Relaxed structures from a DFT study of SiH3(NMe2) adsorbed on hydroxylated monoclinic HfO2(001), with 7.6 bridging OH per nm²

They can include metastable forms and reference structures, such as a clean host or a free molecule. Learned potentials proposed many of the starting structures, and made any amorphous part.

A slab (C2H25Hf32NO72Si), relaxed in r2SCAN+rVV10 with the first 36 atoms held:
133
Lattice="10.179 0 0 0 10.3684 0 0 0 32" pbc="T T F"
H 3.292 1.962 5
H 8.381 1.962 5.001
H 3.289 7.146 5
H 8.379 7.145 5
O 3.831 1.323 5.473
O 8.92 1.323 5.473
O 3.829 6.508 5.472
O 8.919 6.507 5.472
H 0.565 0.193 5.641
H 5.654 0.192 5.641
H 0.564 5.377 5.64
H 5.653 5.374 5.643
O 4.339 3.885 5.775
O 9.429 3.885 5.775
O 4.34 9.069 5.774
O 9.429 9.069 5.774
O 1.188 0.791 6.1
O 6.277 0.791 6.099
O 1.187 5.975 6.099
O 6.276 5.973 6.1
Hf 2.993 4.966 6.691
Hf 8.083 4.966 6.691
Hf 2.994 10.15 6.691
Hf 8.083 10.15 6.691
Hf 5.069 2.405 6.925
Hf 10.159 2.406 6.925
Hf 5.069 7.59 6.924
Hf 10.158 7.59 6.924
O 1.733 3.438 7.218
O 6.823 3.437 7.218
O 1.733 8.621 7.218
O 6.823 8.621 7.218
O 3.591 1.225 8.029
O 8.681 1.225 8.029
O 3.591 6.409 8.028
O 8.681 6.409 8.028
O 4.032 3.889 8.316
O 9.129 3.888 8.309
O 4.033 9.07 8.309
O 9.125 9.071 8.306
O 0.812 1.648 8.835
O 5.902 1.649 8.838
O 0.817 6.829 8.837
O 5.897 6.835 8.843
Hf 2.458 2.778 9.206
Hf 7.554 2.775 9.198
Hf 2.467 7.953 9.204
Hf 7.553 7.953 9.196
Hf 9.785 0.217 9.648
Hf 4.699 0.217 9.651
Hf 4.696 5.402 9.662
Hf 9.804 5.395 9.659
O 6.393 4.275 9.926
O 1.299 9.443 9.935
O 6.39 9.448 9.931
O 1.312 4.269 9.958
O 3.125 1.329 10.591
O 8.218 1.326 10.593
O 3.12 6.511 10.628
O 8.226 6.509 10.595
O 3.624 3.847 10.887
O 8.718 3.836 10.863
O 3.622 9.013 10.873
O 8.707 9.02 10.864
O 0.364 0.896 11.518
O 5.434 0.883 11.534
O 0.366 6.079 11.548
O 5.438 6.068 11.549
Hf 7.145 4.939 11.809
Hf 2.064 10.141 11.793
Hf 7.131 10.123 11.808
Hf 2.078 4.958 11.862
Hf 4.293 2.414 12.27
Hf 9.38 2.393 12.257
Hf 4.277 7.567 12.296
Hf 9.35 7.568 12.252
O 0.896 3.477 12.596
O 5.989 3.456 12.566
O 0.846 8.699 12.61
O 5.944 8.671 12.607
O 2.715 1.282 13.155
O 7.801 1.266 13.153
O 7.78 6.457 13.159
O 2.689 6.475 13.266
O 8.275 3.938 13.415
O 3.164 9.14 13.425
O 8.25 9.119 13.424
O 3.223 3.963 13.482
O 10.08 1.742 14.237
O 10.063 6.944 14.235
O 4.993 1.768 14.252
O 4.978 6.971 14.285
Hf 1.684 2.733 14.499
Hf 6.786 2.729 14.504
Hf 6.763 7.949 14.545
Hf 1.611 7.989 14.472
Hf 3.749 0.222 14.761
Hf 8.824 0.202 14.775
Hf 8.817 5.39 14.777
Hf 3.825 5.407 14.941
O 5.654 4.402 15.181
O 0.432 4.348 15.265
O 0.469 9.609 15.312
O 5.596 9.632 15.279
H 1.047 5.032 15.597
H 1.117 10.308 15.599
O 2.316 1.2 15.685
O 7.479 1.274 15.709
H 6.225 4.968 15.738
O 7.49 6.478 15.702
H 6.212 10.259 15.716
O 2.171 6.425 15.781
O 2.892 3.758 15.915
O 2.931 8.956 15.887
O 7.994 3.829 15.977
O 8.019 9.018 15.986
H 8.536 3.205 16.464
H 8.558 8.381 16.464
H 4.678 7.927 16.803
H 2.675 9.041 16.812
H 2.685 3.68 16.85
N 4.146 5.908 17.187
H 6.02 6.894 17.343
Si 2.194 6.355 17.508
H 0.688 6.734 17.505
C 4.957 7.112 17.465
H 4.195 3.906 17.939
H 5.735 4.756 17.987
C 4.653 4.88 18.105
H 2.002 5.031 18.187
H 2.614 7.486 18.398
H 4.799 7.448 18.498
H 4.463 5.167 19.148

A slab (C2H25Hf32NO72Si), relaxed in r2SCAN+rVV10 with the first 36 atoms held:
133
Lattice="10.179 0 0 0 10.3684 0 0 0 32" pbc="T T F"
H 3.292 1.962 5
H 8.381 1.962 5.001
H 3.289 7.146 5
H 8.379 7.145 5
O 3.831 1.323 5.473
O 8.92 1.323 5.473
O 3.829 6.508 5.472
O 8.919 6.507 5.472
H 0.565 0.193 5.641
H 5.654 0.192 5.641
H 0.564 5.377 5.64
H 5.653 5.374 5.643
O 4.339 3.885 5.775
O 9.429 3.885 5.775
O 4.34 9.069 5.774
O 9.429 9.069 5.774
O 1.188 0.791 6.1
O 6.277 0.791 6.099
O 1.187 5.975 6.099
O 6.276 5.973 6.1
Hf 2.993 4.966 6.691
Hf 8.083 4.966 6.691
Hf 2.994 10.15 6.691
Hf 8.083 10.15 6.691
Hf 5.069 2.405 6.925
Hf 10.159 2.406 6.925
Hf 5.069 7.59 6.924
Hf 10.158 7.59 6.924
O 1.733 3.438 7.218
O 6.823 3.437 7.218
O 1.733 8.621 7.218
O 6.823 8.621 7.218
O 3.591 1.225 8.029
O 8.681 1.225 8.029
O 3.591 6.409 8.028
O 8.681 6.409 8.028
O 4.038 3.888 8.31
O 9.122 3.89 8.314
O 4.034 9.07 8.309
O 9.123 9.07 8.305
O 5.904 1.643 8.833
O 0.813 1.65 8.837
O 0.808 6.835 8.844
O 5.907 6.824 8.835
Hf 2.464 2.776 9.201
Hf 7.549 2.776 9.203
Hf 2.465 7.952 9.199
Hf 7.556 7.953 9.202
Hf 9.792 0.214 9.648
Hf 4.694 0.218 9.65
Hf 4.708 5.399 9.66
Hf 9.786 5.401 9.662
O 1.304 4.276 9.929
O 1.304 9.446 9.933
O 6.381 9.435 9.942
O 6.393 4.262 9.96
O 3.127 1.326 10.593
O 8.217 1.325 10.59
O 3.133 6.51 10.601
O 8.209 6.511 10.625
O 3.627 3.838 10.867
O 8.711 3.842 10.878
O 3.621 9.019 10.875
O 8.713 9.014 10.858
O 0.35 0.881 11.528
O 5.453 0.905 11.518
O 5.457 6.09 11.545
O 0.347 6.071 11.553
Hf 2.055 4.942 11.815
Hf 7.158 4.953 11.847
Hf 2.049 10.125 11.812
Hf 7.15 10.143 11.792
Hf 4.292 2.398 12.263
Hf 9.382 2.401 12.265
Hf 4.268 7.572 12.271
Hf 9.368 7.583 12.287
O 0.896 3.457 12.565
O 5.971 3.495 12.614
O 0.855 8.68 12.613
O 5.927 8.711 12.637
O 2.719 1.268 13.156
O 7.798 1.29 13.155
O 2.695 6.459 13.174
O 7.779 6.474 13.259
O 3.184 3.941 13.422
O 3.16 9.12 13.439
O 8.247 9.154 13.384
O 8.303 3.953 13.454
O 4.997 1.745 14.246
O 10.093 1.751 14.243
O 4.99 6.932 14.265
O 10.066 6.979 14.281
Hf 1.693 2.728 14.503
Hf 6.778 2.731 14.518
Hf 6.727 7.997 14.496
Hf 1.669 7.956 14.559
Hf 3.748 0.203 14.782
Hf 8.835 0.207 14.766
Hf 3.721 5.391 14.79
Hf 8.902 5.398 14.852
O 0.56 4.416 15.16
O 5.525 4.349 15.318
O 0.502 9.619 15.32
O 5.569 9.597 15.335
O 7.418 1.212 15.688
O 2.396 1.274 15.708
H 1.11 4.974 15.744
H 6.146 5.011 15.682
O 2.394 6.488 15.725
H 1.127 10.258 15.727
H 6.218 10.257 15.69
O 7.295 6.415 15.826
O 8.061 8.948 15.84
O 8.04 3.766 15.897
O 2.893 3.831 15.983
O 2.933 9.029 16.001
H 3.433 3.201 16.465
H 3.469 8.38 16.462
H 8.424 8.551 16.692
H 9.247 5.839 16.762
H 7.981 3.667 16.852
Si 7.792 6.429 17.478
H 0.511 6.976 17.536
H 6.485 7.017 17.966
N 8.801 7.735 18.103
H 0.513 8.662 18.069
H 7.728 5.098 18.173
C 0.074 7.675 18.247
H 7.161 8.771 18.924
H 8.686 9.675 18.91
C 8.237 8.687 19.061
H 0.358 7.357 19.258
H 8.437 8.384 20.096

A slab (C2H25Hf32NO72Si), relaxed in r2SCAN+rVV10 with the first 36 atoms held:
133
Lattice="10.179 0 0 0 10.3684 0 0 0 32" pbc="T T F"
H 3.292 1.962 5
H 8.381 1.962 5.001
H 3.289 7.146 5
H 8.379 7.145 5
O 3.831 1.323 5.473
O 8.92 1.323 5.473
O 3.829 6.508 5.472
O 8.919 6.507 5.472
H 0.565 0.193 5.641
H 5.654 0.192 5.641
H 0.564 5.377 5.64
H 5.653 5.374 5.643
O 4.339 3.885 5.775
O 9.429 3.885 5.775
O 4.34 9.069 5.774
O 9.429 9.069 5.774
O 1.188 0.791 6.1
O 6.277 0.791 6.099
O 1.187 5.975 6.099
O 6.276 5.973 6.1
Hf 2.993 4.966 6.691
Hf 8.083 4.966 6.691
Hf 2.994 10.15 6.691
Hf 8.083 10.15 6.691
Hf 5.069 2.405 6.925
Hf 10.159 2.406 6.925
Hf 5.069 7.59 6.924
Hf 10.158 7.59 6.924
O 1.733 3.438 7.218
O 6.823 3.437 7.218
O 1.733 8.621 7.218
O 6.823 8.621 7.218
O 3.591 1.225 8.029
O 8.681 1.225 8.029
O 3.591 6.409 8.028
O 8.681 6.409 8.028
O 4.031 3.889 8.317
O 9.129 3.888 8.31
O 4.034 9.071 8.309
O 9.124 9.07 8.307
O 0.815 1.644 8.83
O 5.902 1.649 8.839
O 0.819 6.824 8.836
O 5.897 6.835 8.842
Hf 2.457 2.777 9.205
Hf 7.554 2.774 9.199
Hf 2.467 7.953 9.203
Hf 7.553 7.953 9.198
Hf 9.786 0.217 9.648
Hf 4.698 0.217 9.652
Hf 4.697 5.402 9.661
Hf 9.801 5.397 9.659
O 6.394 4.274 9.927
O 1.297 9.439 9.937
O 6.39 9.448 9.934
O 1.305 4.26 9.964
O 3.128 1.331 10.59
O 8.217 1.324 10.594
O 3.12 6.51 10.626
O 8.225 6.51 10.596
O 3.622 3.848 10.888
O 8.716 3.835 10.867
O 3.622 9.011 10.868
O 8.708 9.022 10.868
O 0.371 0.908 11.51
O 5.433 0.884 11.54
O 0.367 6.087 11.546
O 5.443 6.07 11.544
Hf 7.147 4.943 11.808
Hf 2.063 10.136 11.796
Hf 7.132 10.124 11.811
Hf 2.071 4.958 11.859
Hf 4.292 2.417 12.269
Hf 9.379 2.388 12.258
Hf 4.277 7.566 12.293
Hf 9.361 7.577 12.261
O 0.872 3.5 12.619
O 5.988 3.464 12.569
O 0.843 8.71 12.62
O 5.946 8.665 12.606
O 2.713 1.282 13.153
O 7.802 1.269 13.156
O 7.787 6.456 13.162
O 2.687 6.477 13.255
O 8.277 3.938 13.425
O 3.171 9.135 13.412
O 8.249 9.121 13.428
O 3.203 3.97 13.479
O 10.101 1.712 14.229
O 4.998 1.78 14.253
O 4.98 6.953 14.288
O 10.065 6.951 14.251
Hf 1.681 2.747 14.506
Hf 6.783 2.744 14.507
Hf 6.76 7.941 14.537
Hf 1.641 7.972 14.498
Hf 3.762 0.223 14.745
Hf 8.827 0.201 14.78
Hf 8.829 5.394 14.775
Hf 3.762 5.428 14.945
O 5.596 4.381 15.209
O 0.424 4.314 15.298
O 5.608 9.634 15.264
O 0.464 9.589 15.354
O 2.405 1.27 15.703
O 7.49 1.288 15.709
H 6.183 4.962 15.731
O 7.497 6.473 15.705
H 1.108 10.261 15.675
H 6.222 10.257 15.71
O 2.221 6.484 15.807
O 2.954 9.001 15.866
O 2.835 3.803 16.002
O 7.968 3.85 15.993
H 0.938 4.76 15.995
O 8.003 9.018 15.99
H 8.516 3.207 16.449
H 3.311 3.123 16.484
H 8.546 8.379 16.456
H 4.692 7.921 16.846
H 2.712 8.938 16.798
N 4.155 5.902 17.252
H 6.015 6.898 17.444
C 4.952 7.124 17.539
H 1.212 5.386 17.655
Si 2.387 6.32 17.689
H 5.714 4.578 17.803
H 1.979 7.76 17.845
H 4.075 3.96 18.117
C 4.706 4.847 18.127
H 4.766 7.465 18.567
H 4.752 5.199 19.161
H 2.685 6.119 19.171

A slab (C2H25Hf32NO72Si), relaxed in r2SCAN+rVV10 with the first 36 atoms held:
133
Lattice="10.179 0 0 0 10.3684 0 0 0 32" pbc="T T F"
H 3.292 1.962 5
H 8.381 1.962 5.001
H 3.289 7.146 5
H 8.379 7.145 5
O 3.831 1.323 5.473
O 8.92 1.323 5.473
O 3.829 6.508 5.472
O 8.919 6.507 5.472
H 0.565 0.193 5.641
H 5.654 0.192 5.641
H 0.564 5.377 5.64
H 5.653 5.374 5.643
O 4.339 3.885 5.775
O 9.429 3.885 5.775
O 4.34 9.069 5.774
O 9.429 9.069 5.774
O 1.188 0.791 6.1
O 6.277 0.791 6.099
O 1.187 5.975 6.099
O 6.276 5.973 6.1
Hf 2.993 4.966 6.691
Hf 8.083 4.966 6.691
Hf 2.994 10.15 6.691
Hf 8.083 10.15 6.691
Hf 5.069 2.405 6.925
Hf 10.159 2.406 6.925
Hf 5.069 7.59 6.924
Hf 10.158 7.59 6.924
O 1.733 3.438 7.218
O 6.823 3.437 7.218
O 1.733 8.621 7.218
O 6.823 8.621 7.218
O 3.591 1.225 8.029
O 8.681 1.225 8.029
O 3.591 6.409 8.028
O 8.681 6.409 8.028
O 4.032 3.889 8.316
O 9.129 3.887 8.309
O 4.034 9.07 8.309
O 9.124 9.071 8.306
O 0.812 1.648 8.834
O 5.903 1.647 8.837
O 0.817 6.829 8.837
O 5.898 6.832 8.84
Hf 2.457 2.779 9.206
Hf 7.554 2.773 9.199
Hf 2.467 7.953 9.204
Hf 7.552 7.953 9.196
Hf 9.785 0.217 9.648
Hf 4.698 0.218 9.652
Hf 4.696 5.402 9.661
Hf 9.804 5.395 9.658
O 6.39 4.269 9.931
O 1.299 9.443 9.934
O 6.386 9.445 9.936
O 1.312 4.268 9.959
O 3.126 1.329 10.592
O 8.217 1.326 10.594
O 3.12 6.51 10.628
O 8.226 6.51 10.594
O 3.625 3.848 10.888
O 8.717 3.835 10.864
O 3.622 9.011 10.872
O 8.705 9.022 10.864
O 0.365 0.898 11.517
O 5.436 0.891 11.536
O 0.365 6.08 11.548
O 5.443 6.074 11.542
Hf 7.146 4.941 11.809
Hf 2.066 10.141 11.792
Hf 7.129 10.123 11.811
Hf 2.077 4.96 11.863
Hf 9.351 7.571 12.249
Hf 4.293 2.418 12.273
Hf 9.382 2.392 12.257
Hf 4.276 7.563 12.297
O 0.893 3.477 12.596
O 5.981 3.474 12.585
O 0.844 8.703 12.608
O 5.938 8.674 12.615
O 2.718 1.281 13.157
O 7.802 1.269 13.155
O 7.781 6.458 13.157
O 2.689 6.48 13.264
O 8.276 3.938 13.418
O 3.163 9.138 13.418
O 8.249 9.12 13.423
O 3.212 3.972 13.481
O 10.09 1.734 14.239
O 10.058 6.953 14.229
O 5 1.768 14.254
O 4.988 6.944 14.287
Hf 1.688 2.736 14.5
Hf 6.79 2.734 14.511
Hf 6.767 7.941 14.545
Hf 1.611 7.989 14.472
Hf 3.764 0.213 14.753
Hf 8.826 0.202 14.775
Hf 8.825 5.394 14.773
Hf 3.812 5.407 14.962
O 5.621 4.365 15.249
O 0.437 4.342 15.253
O 0.477 9.617 15.314
O 5.606 9.63 15.28
H 1.121 10.294 15.634
O 2.383 1.235 15.703
O 7.483 1.276 15.711
H 1.036 4.96 15.708
O 7.494 6.471 15.699
H 6.223 10.255 15.719
H 6.205 4.929 15.793
O 2.168 6.425 15.77
O 2.944 8.955 15.874
O 2.85 3.777 15.964
O 7.998 3.836 15.98
O 8.028 9.013 15.983
H 8.547 3.212 16.461
H 8.572 8.384 16.466
H 3.22 3.172 16.607
H 4.777 7.906 16.787
H 2.745 8.98 16.818
N 4.106 5.941 17.225
H 6.036 6.812 17.399
H 0.688 6.933 17.434
Si 2.176 6.463 17.502
C 4.986 7.098 17.484
H 5.549 4.569 17.976
H 3.858 4.051 18.169
C 4.528 4.909 18.179
H 1.91 5.221 18.281
H 2.624 7.648 18.314
H 4.822 7.484 18.499
H 4.508 5.306 19.202

A slab (C2H25Hf32NO72Si), relaxed in r2SCAN+rVV10 with the first 36 atoms held:
133
Lattice="10.179 0 0 0 10.3684 0 0 0 32" pbc="T T F"
H 3.292 1.962 5
H 8.381 1.962 5.001
H 3.289 7.146 5
H 8.379 7.145 5
O 3.831 1.323 5.473
O 8.92 1.323 5.473
O 3.829 6.508 5.472
O 8.919 6.507 5.472
H 0.565 0.193 5.641
H 5.654 0.192 5.641
H 0.564 5.377 5.64
H 5.653 5.374 5.643
O 4.339 3.885 5.775
O 9.429 3.885 5.775
O 4.34 9.069 5.774
O 9.429 9.069 5.774
O 1.188 0.791 6.1
O 6.277 0.791 6.099
O 1.187 5.975 6.099
O 6.276 5.973 6.1
Hf 2.993 4.966 6.691
Hf 8.083 4.966 6.691
Hf 2.994 10.15 6.691
Hf 8.083 10.15 6.691
Hf 5.069 2.405 6.925
Hf 10.159 2.406 6.925
Hf 5.069 7.59 6.924
Hf 10.158 7.59 6.924
O 1.733 3.438 7.218
O 6.823 3.437 7.218
O 1.733 8.621 7.218
O 6.823 8.621 7.218
O 3.591 1.225 8.029
O 8.681 1.225 8.029
O 3.591 6.409 8.028
O 8.681 6.409 8.028
O 4.032 3.887 8.315
O 9.125 3.888 8.312
O 4.035 9.072 8.308
O 9.123 9.071 8.311
O 0.815 1.643 8.835
O 5.904 1.645 8.836
O 0.816 6.826 8.835
O 5.902 6.83 8.837
Hf 2.461 2.772 9.205
Hf 7.553 2.772 9.202
Hf 2.464 7.955 9.201
Hf 7.553 7.955 9.202
Hf 4.699 0.217 9.654
Hf 9.787 0.218 9.655
Hf 4.699 5.401 9.656
Hf 9.792 5.401 9.657
O 6.391 4.264 9.94
O 1.295 9.441 9.945
O 6.389 9.446 9.942
O 1.299 4.258 9.954
O 3.129 1.328 10.597
O 8.217 1.327 10.597
O 3.128 6.51 10.6
O 8.221 6.51 10.598
O 3.622 3.84 10.884
O 8.716 3.837 10.876
O 3.622 9.02 10.865
O 8.71 9.023 10.877
O 0.362 0.906 11.531
O 5.445 0.896 11.537
O 0.364 6.088 11.539
O 5.449 6.08 11.536
Hf 7.145 4.946 11.816
Hf 2.061 4.951 11.83
Hf 2.056 10.134 11.812
Hf 7.144 10.131 11.817
Hf 4.286 2.4 12.275
Hf 9.384 2.402 12.272
Hf 4.286 7.583 12.268
Hf 9.373 7.582 12.275
O 0.871 3.505 12.631
O 5.964 3.488 12.604
O 0.85 8.701 12.628
O 5.954 8.682 12.615
O 2.704 1.286 13.173
O 7.811 1.278 13.167
O 2.714 6.472 13.181
O 7.791 6.463 13.172
O 8.267 3.946 13.434
O 3.171 9.138 13.408
O 8.258 9.129 13.441
O 3.183 3.96 13.462
O 5.001 1.758 14.263
O 10.095 1.756 14.281
O 10.071 6.949 14.268
O 4.99 6.952 14.275
Hf 6.772 2.75 14.523
Hf 1.677 7.946 14.532
Hf 6.76 7.945 14.542
Hf 1.682 2.767 14.554
Hf 3.748 0.203 14.774
Hf 8.837 0.209 14.79
Hf 3.739 5.419 14.828
Hf 8.829 5.399 14.789
O 0.476 4.403 15.334
O 5.585 4.379 15.28
O 5.596 9.614 15.304
O 0.468 9.578 15.357
O 2.418 1.298 15.727
O 7.477 1.277 15.715
H 1.102 5.065 15.714
O 2.292 6.435 15.711
O 7.481 6.477 15.723
H 6.22 10.259 15.704
H 6.188 4.978 15.764
H 1.111 10.196 15.763
O 2.948 8.996 15.902
O 2.93 3.848 16.027
O 8.005 3.838 15.992
O 8.01 9.026 16.008
H 3.495 3.165 16.401
H 8.555 3.192 16.441
H 8.588 8.364 16.396
H 3.268 8.544 16.726
H 4.671 6.008 16.997
H 5.798 8.421 17.915
H 4.813 9.865 18.144
Si 3.964 6.331 18.272
N 3.758 8.054 18.321
H 2.658 5.663 18.392
C 4.978 8.842 18.5
H 2.426 9.63 18.689
H 1.73 8.015 18.864
C 2.621 8.615 19.048
H 4.89 5.862 19.343
H 5.283 8.891 19.553
H 2.8 8.662 20.13
